Relaxed structures: P-4m2 InGaP2(001) [zincblende (100)] on I4/mmm Ca2ZnN2(001)

4 cells of InGaP2(001) on 5 of Ca2ZnN2(001), with [010] along [2-10]; the film is strained by +0.0% and +0.0% in the plane and +0.0% along its normal. The learned potential PET-MAD placed the film on the substrate, for up to three pairs of terminations. DFT then relaxed up to 6 Å on each side of the interface, with the rest of the substrate held and the rest of the film rigid, and the same atoms of each slab alone.

The interface (40 Ca, 16 Ga, 16 In, 40 N, 32 P and 20 Zn atoms), relaxed in r2SCAN+rVV10:
164
Lattice="3.5633 7.1265 0 -7.1265 3.5633 0 0 0 60.48" pbc="T T F"
Ca 0.001 0.002 7.231
Ca -3.562 3.565 7.231
Ca 0.001 3.565 7.231
Ca -3.562 7.128 7.231
Ca 0.001 7.128 7.231
N -1.784 1.784 7.473
N -5.347 5.347 7.473
N -1.784 5.347 7.473
N 1.78 5.347 7.473
N -1.784 8.911 7.473
Zn -1.78 1.784 9.3
Zn -5.344 5.347 9.3
Zn -1.78 5.347 9.3
Zn 1.783 5.347 9.3
Zn -1.78 8.91 9.3
N -1.779 1.78 11.12
N -5.343 5.343 11.12
N -1.779 5.343 11.12
N 1.784 5.343 11.12
N -1.779 8.906 11.12
Ca 0 -0.001 11.322
Ca -3.563 3.562 11.322
Ca 0 3.562 11.322
Ca -3.563 7.126 11.322
Ca 0 7.126 11.322
Ca -1.782 1.782 13.489
Ca -5.345 5.345 13.489
Ca -1.782 5.345 13.489
Ca 1.782 5.345 13.489
Ca -1.782 8.908 13.489
N 0 0 13.702
N -3.563 3.563 13.702
N 0 3.563 13.702
N -3.563 7.127 13.702
N 0 7.127 13.702
Zn 0 0 15.528
Zn -3.563 3.563 15.528
Zn 0 3.563 15.528
Zn -3.563 7.127 15.528
Zn 0 7.127 15.528
N 0 0 17.354
N -3.563 3.563 17.354
N 0 3.563 17.354
N -3.563 7.127 17.354
N 0 7.127 17.354
Ca -1.782 1.782 17.567
Ca -5.345 5.345 17.567
Ca -1.782 5.345 17.567
Ca 1.782 5.345 17.567
Ca -1.782 8.908 17.567
Ca 0 0 19.754
Ca -3.563 3.563 19.754
Ca 0 3.563 19.754
Ca -3.563 7.127 19.754
Ca 0 7.127 19.754
N -1.782 1.782 19.966
N -5.345 5.345 19.966
N -1.782 5.345 19.966
N 1.782 5.345 19.966
N -1.782 8.908 19.966
Zn -1.782 1.782 21.793
Zn -5.345 5.345 21.793
Zn -1.782 5.345 21.793
Zn 1.782 5.345 21.793
Zn -1.782 8.908 21.793
N -1.782 1.782 23.619
N -5.345 5.345 23.619
N -1.782 5.345 23.619
N 1.782 5.345 23.619
N -1.782 8.908 23.619
Ca 0 0 23.832
Ca -3.563 3.563 23.832
Ca 0 3.563 23.832
Ca -3.563 7.127 23.832
Ca 0 7.127 23.832
Ca -1.784 1.774 26.046
Ca -5.345 5.345 26.037
Ca -1.779 5.352 26.046
Ca 1.791 5.357 25.992
Ca -1.791 8.896 25.992
N -0.002 0.009 26.126
N -3.561 7.117 26.126
N 0 7.127 26.121
N -3.563 3.563 26.435
N 0 3.564 26.435
Zn -7.074 3.64 27.93
Zn -3.614 7.05 27.93
Zn 0.001 7.127 27.932
Zn -3.547 3.461 28.262
Zn -0.015 3.666 28.263
N -7.028 3.639 29.719
N -3.658 7.05 29.719
N 0.002 7.126 29.716
Ca 1.898 5.477 29.925
Ca -1.895 8.775 29.927
N -3.598 3.425 30.137
N 0.038 3.702 30.137
Ca -5.344 5.345 30.297
Ca -1.718 1.49 30.465
Ca -1.842 5.634 30.462
Ga -3.97 3.127 31.984
Ga 0.413 4.001 31.984
P 1.593 5.952 32.679
P -1.584 8.301 32.679
P -0.247 2.119 33.035
P -3.304 5.008 33.035
In -3.558 8.91 34.241
In 0.005 7.128 34.309
In -1.776 3.564 34.533
In -5.339 5.346 34.553
P -2.695 1.732 35.977
P -6.26 3.494 35.967
P -0.857 5.396 35.977
P -4.418 7.199 35.966
Ga -0.885 0.892 37.281
Ga -4.448 2.673 37.281
Ga 0.897 4.455 37.281
Ga -2.667 6.237 37.281
P 0.006 2.673 38.588
P -3.557 4.455 38.588
P 1.787 6.237 38.588
P -1.776 8.018 38.588
In -1.776 3.564 40.137
In -5.339 5.346 40.137
In 0.006 7.127 40.137
In -3.557 8.909 40.137
P -2.667 1.782 41.685
P -6.23 3.564 41.685
P -0.885 5.346 41.685
P -4.448 7.127 41.685
Ga -0.885 0.892 42.992
Ga -4.448 2.673 42.992
Ga 0.897 4.455 42.992
Ga -2.667 6.237 42.992
P 0.006 2.673 44.299
P -3.557 4.455 44.299
P 1.787 6.237 44.299
P -1.776 8.018 44.299
In -1.776 3.564 45.848
In -5.339 5.346 45.848
In 0.006 7.127 45.848
In -3.557 8.909 45.848
P -2.667 1.782 47.397
P -6.23 3.564 47.397
P -0.885 5.346 47.397
P -4.448 7.127 47.397
Ga -0.885 0.892 48.703
Ga -4.448 2.673 48.703
Ga 0.897 4.455 48.703
Ga -2.667 6.237 48.703
P 0.003 2.679 49.999
P -3.561 4.455 49.999
P 1.784 6.237 49.999
P -1.779 8.024 49.999
In -1.777 3.568 51.56
In -5.342 5.348 51.558
In 0.003 7.13 51.558
In -3.558 8.913 51.56
P -2.837 1.87 53.197
P -6.054 3.48 53.197
P -0.71 5.262 53.197
P -4.619 7.215 53.197
Ga -0.884 0.889 53.288
Ga -2.666 6.234 53.288

The strained slab of P-4m2 InGaP2(001) [zincblende (100)] alone (16 Ga, 16 In and 32 P atoms), relaxed in r2SCAN+rVV10:
64
Lattice="3.5633 7.1265 0 -7.1265 3.5633 0 0 0 33.6" pbc="T T F"
Ga -4.444 2.674 6.472
Ga 0.901 4.456 6.471
P -0.082 2.494 6.571
P -3.464 4.637 6.573
P 1.881 6.419 6.572
P -1.863 7.838 6.572
In -1.772 3.566 8.216
In -5.337 5.347 8.216
In 0.009 7.128 8.216
In -3.554 8.911 8.216
P -2.66 1.782 9.779
P -6.23 3.567 9.78
P -0.885 5.349 9.78
P -4.442 7.127 9.779
Ga -0.881 0.895 11.088
Ga -4.444 2.677 11.088
Ga 0.901 4.458 11.088
Ga -2.663 6.24 11.088
P 0.01 2.677 12.395
P -3.553 4.458 12.395
P 1.792 6.24 12.395
P -1.772 8.022 12.395
In -1.772 3.568 13.943
In -5.335 5.349 13.943
In 0.01 7.131 13.943
In -3.553 8.913 13.943
P -2.663 1.786 15.492
P -6.226 3.568 15.492
P -0.881 5.349 15.492
P -4.444 7.131 15.492
Ga -0.881 0.895 16.799
Ga -4.444 2.677 16.799
Ga 0.901 4.458 16.799
Ga -2.663 6.24 16.799
P 0.01 2.677 18.106
P -3.553 4.458 18.106
P 1.792 6.24 18.106
P -1.772 8.022 18.106
In -1.772 3.568 19.654
In -5.335 5.349 19.654
In 0.01 7.131 19.654
In -3.553 8.913 19.654
P -2.663 1.786 21.203
P -6.226 3.568 21.203
P -0.881 5.349 21.203
P -4.444 7.131 21.203
Ga -0.881 0.895 22.51
Ga -4.444 2.677 22.51
Ga 0.901 4.458 22.51
Ga -2.663 6.24 22.51
P 0.007 2.683 23.805
P -3.557 4.458 23.806
P 1.788 6.24 23.806
P -1.774 8.028 23.805
In -1.772 3.572 25.367
In -5.338 5.352 25.365
In 0.007 7.133 25.365
In -3.554 8.917 25.367
P -2.833 1.874 27.003
P -6.05 3.484 27.003
P -0.705 5.265 27.003
P -4.615 7.218 27.003
Ga -0.88 0.893 27.095
Ga -2.662 6.238 27.095

The interface (40 Ca, 16 Ga, 16 In, 40 N, 32 P and 20 Zn atoms), relaxed in r2SCAN+rVV10:
164
Lattice="3.5633 7.1265 0 -7.1265 3.5633 0 0 0 60.48" pbc="T T F"
Ca 0.001 0.002 7.213
Ca -3.562 3.565 7.213
Ca 0.001 3.565 7.213
Ca -3.562 7.128 7.213
Ca 0.001 7.128 7.213
N -1.784 1.784 7.455
N -5.347 5.347 7.455
N -1.784 5.347 7.455
N 1.78 5.347 7.455
N -1.784 8.911 7.455
Zn -1.78 1.784 9.282
Zn -5.344 5.347 9.282
Zn -1.78 5.347 9.282
Zn 1.783 5.347 9.282
Zn -1.78 8.91 9.282
N -1.779 1.78 11.102
N -5.343 5.343 11.102
N -1.779 5.343 11.102
N 1.784 5.343 11.102
N -1.779 8.906 11.102
Ca 0 -0.001 11.304
Ca -3.563 3.562 11.304
Ca 0 3.562 11.304
Ca -3.563 7.126 11.304
Ca 0 7.126 11.304
Ca -1.782 1.782 13.471
Ca -5.345 5.345 13.471
Ca -1.782 5.345 13.471
Ca 1.782 5.345 13.471
Ca -1.782 8.908 13.471
N 0 0 13.684
N -3.563 3.563 13.684
N 0 3.563 13.684
N -3.563 7.127 13.684
N 0 7.127 13.684
Zn 0 0 15.51
Zn -3.563 3.563 15.51
Zn 0 3.563 15.51
Zn -3.563 7.127 15.51
Zn 0 7.127 15.51
N 0 0 17.336
N -3.563 3.563 17.336
N 0 3.563 17.336
N -3.563 7.127 17.336
N 0 7.127 17.336
Ca -1.782 1.782 17.549
Ca -5.345 5.345 17.549
Ca -1.782 5.345 17.549
Ca 1.782 5.345 17.549
Ca -1.782 8.908 17.549
Ca 0 0 19.736
Ca -3.563 3.563 19.736
Ca 0 3.563 19.736
Ca -3.563 7.127 19.736
Ca 0 7.127 19.736
N -1.782 1.782 19.948
N -5.345 5.345 19.948
N -1.782 5.345 19.948
N 1.782 5.345 19.948
N -1.782 8.908 19.948
Zn -1.782 1.782 21.775
Zn -5.345 5.345 21.775
Zn -1.782 5.345 21.775
Zn 1.782 5.345 21.775
Zn -1.782 8.908 21.775
N -1.782 1.782 23.601
N -5.345 5.345 23.601
N -1.782 5.345 23.601
N 1.782 5.345 23.601
N -1.782 8.908 23.601
Ca 0 0 23.814
Ca -3.563 3.563 23.814
Ca 0 3.563 23.814
Ca -3.563 7.127 23.814
Ca 0 7.127 23.814
Ca -1.773 1.775 25.98
Ca -5.356 5.349 26.019
Ca -1.769 5.34 26.018
Ca 1.774 5.351 25.98
Ca -1.781 8.908 26.007
N -7.117 3.563 26.098
N -0.009 7.126 26.097
N 0 3.563 26.155
N -3.565 3.561 26.381
N -3.561 7.129 26.381
Zn -0.011 7.14 27.903
Zn -3.55 10.675 27.904
Zn 0.001 3.562 27.976
Zn -3.565 3.562 28.207
Zn -3.557 7.128 28.207
N 0.007 7.16 29.69
N -3.565 10.654 29.691
N 0.003 3.562 29.78
Ca -1.687 1.647 30.064
N -3.562 3.568 30.077
Ca 1.69 5.474 30.062
N -3.558 7.122 30.077
Ca -1.778 8.909 30.198
Ca -5.482 5.332 30.257
Ca -1.639 5.357 30.252
In -3.307 3.231 32.216
In -3.804 7.463 32.216
P -0.16 7.957 32.912
P -3.371 9.861 32.912
P -1.679 4.841 33.139
P -5.427 5.854 33.143
Ga 1.797 7.131 34.245
Ga 0.011 3.568 34.384
Ga -1.766 8.909 34.431
Ga -3.551 5.348 34.58
P -0.899 1.765 35.67
P 0.927 5.37 35.669
P -4.445 3.531 35.788
P -2.654 7.162 35.788
In -2.658 2.675 37.284
In -6.222 4.457 37.284
In -0.877 6.239 37.284
In -4.44 8.02 37.284
P -1.768 4.457 38.833
P -5.331 6.239 38.833
P 0.014 8.02 38.833
P -3.549 9.802 38.833
Ga 0.014 3.566 40.139
Ga -3.549 5.348 40.139
Ga 1.796 7.13 40.139
Ga -1.768 8.911 40.139
P -0.877 1.785 41.446
P -4.44 3.566 41.446
P 0.905 5.348 41.446
P -2.659 7.13 41.446
In -2.658 2.675 42.995
In -6.222 4.457 42.995
In -0.877 6.239 42.995
In -4.44 8.02 42.995
P -1.768 4.457 44.544
P -5.331 6.239 44.544
P 0.014 8.02 44.544
P -3.549 9.802 44.544
Ga 0.014 3.566 45.85
Ga -3.549 5.348 45.85
Ga 1.796 7.13 45.85
Ga -1.768 8.911 45.85
P -0.877 1.785 47.157
P -4.44 3.566 47.157
P 0.905 5.348 47.157
P -2.659 7.13 47.157
In -2.658 2.675 48.706
In -6.222 4.457 48.706
In -0.877 6.239 48.706
In -4.44 8.02 48.706
P -5.332 6.225 50.249
P 0.012 8.007 50.249
P -1.757 4.468 50.25
P -3.538 9.813 50.25
Ga 0.02 3.562 51.584
Ga -3.547 5.344 51.583
Ga 1.798 7.125 51.583
Ga -1.762 8.907 51.584
P -1.193 1.94 52.972
P -4.103 3.4 52.976
P 1.242 5.181 52.976
P -2.974 7.285 52.972
In -6.217 4.439 53.317
In -0.872 6.22 53.317

The strained slab of P-4m2 InGaP2(001) [zincblende (100)] alone (16 Ga, 16 In and 32 P atoms), relaxed in r2SCAN+rVV10:
64
Lattice="3.5633 7.1265 0 -7.1265 3.5633 0 0 0 34.56" pbc="T T F"
In -2.658 2.682 6.921
In -4.439 8.026 6.918
P -1.601 4.797 7.288
P -5.498 5.911 7.284
P -0.153 7.693 7.288
P -3.382 10.142 7.284
Ga 0.015 3.571 8.682
Ga -3.55 5.354 8.682
Ga 1.796 7.135 8.682
Ga -1.769 8.918 8.682
P -0.885 1.794 10.018
P -4.429 3.567 10.019
P 0.915 5.348 10.018
P -2.666 7.139 10.018
In -2.657 2.679 11.57
In -6.221 4.461 11.57
In -0.876 6.243 11.57
In -4.439 8.024 11.57
P -1.767 4.461 13.118
P -5.33 6.243 13.118
P 0.015 8.024 13.118
P -3.548 9.806 13.118
Ga 0.015 3.57 14.425
Ga -3.548 5.352 14.425
Ga 1.797 7.133 14.425
Ga -1.767 8.915 14.425
P -0.876 1.789 15.732
P -4.439 3.57 15.732
P 0.906 5.352 15.732
P -2.657 7.133 15.732
In -2.657 2.679 17.281
In -6.221 4.461 17.281
In -0.876 6.243 17.281
In -4.439 8.024 17.281
P -1.767 4.461 18.829
P -5.33 6.243 18.829
P 0.015 8.024 18.829
P -3.548 9.806 18.829
Ga 0.015 3.57 20.136
Ga -3.548 5.352 20.136
Ga 1.797 7.133 20.136
Ga -1.767 8.915 20.136
P -0.876 1.789 21.443
P -4.439 3.57 21.443
P 0.906 5.352 21.443
P -2.657 7.133 21.443
In -2.657 2.679 22.992
In -6.221 4.461 22.992
In -0.876 6.243 22.992
In -4.439 8.024 22.992
P -1.756 4.472 24.536
P -5.332 6.229 24.535
P 0.013 8.011 24.535
P -3.537 9.817 24.536
Ga 0.021 3.566 25.87
Ga -3.546 5.348 25.869
Ga 1.799 7.129 25.869
Ga -1.761 8.911 25.87
P -1.192 1.944 27.257
P -4.102 3.404 27.262
P 1.243 5.185 27.262
P -2.973 7.289 27.257
In -6.216 4.443 27.603
In -0.871 6.224 27.603
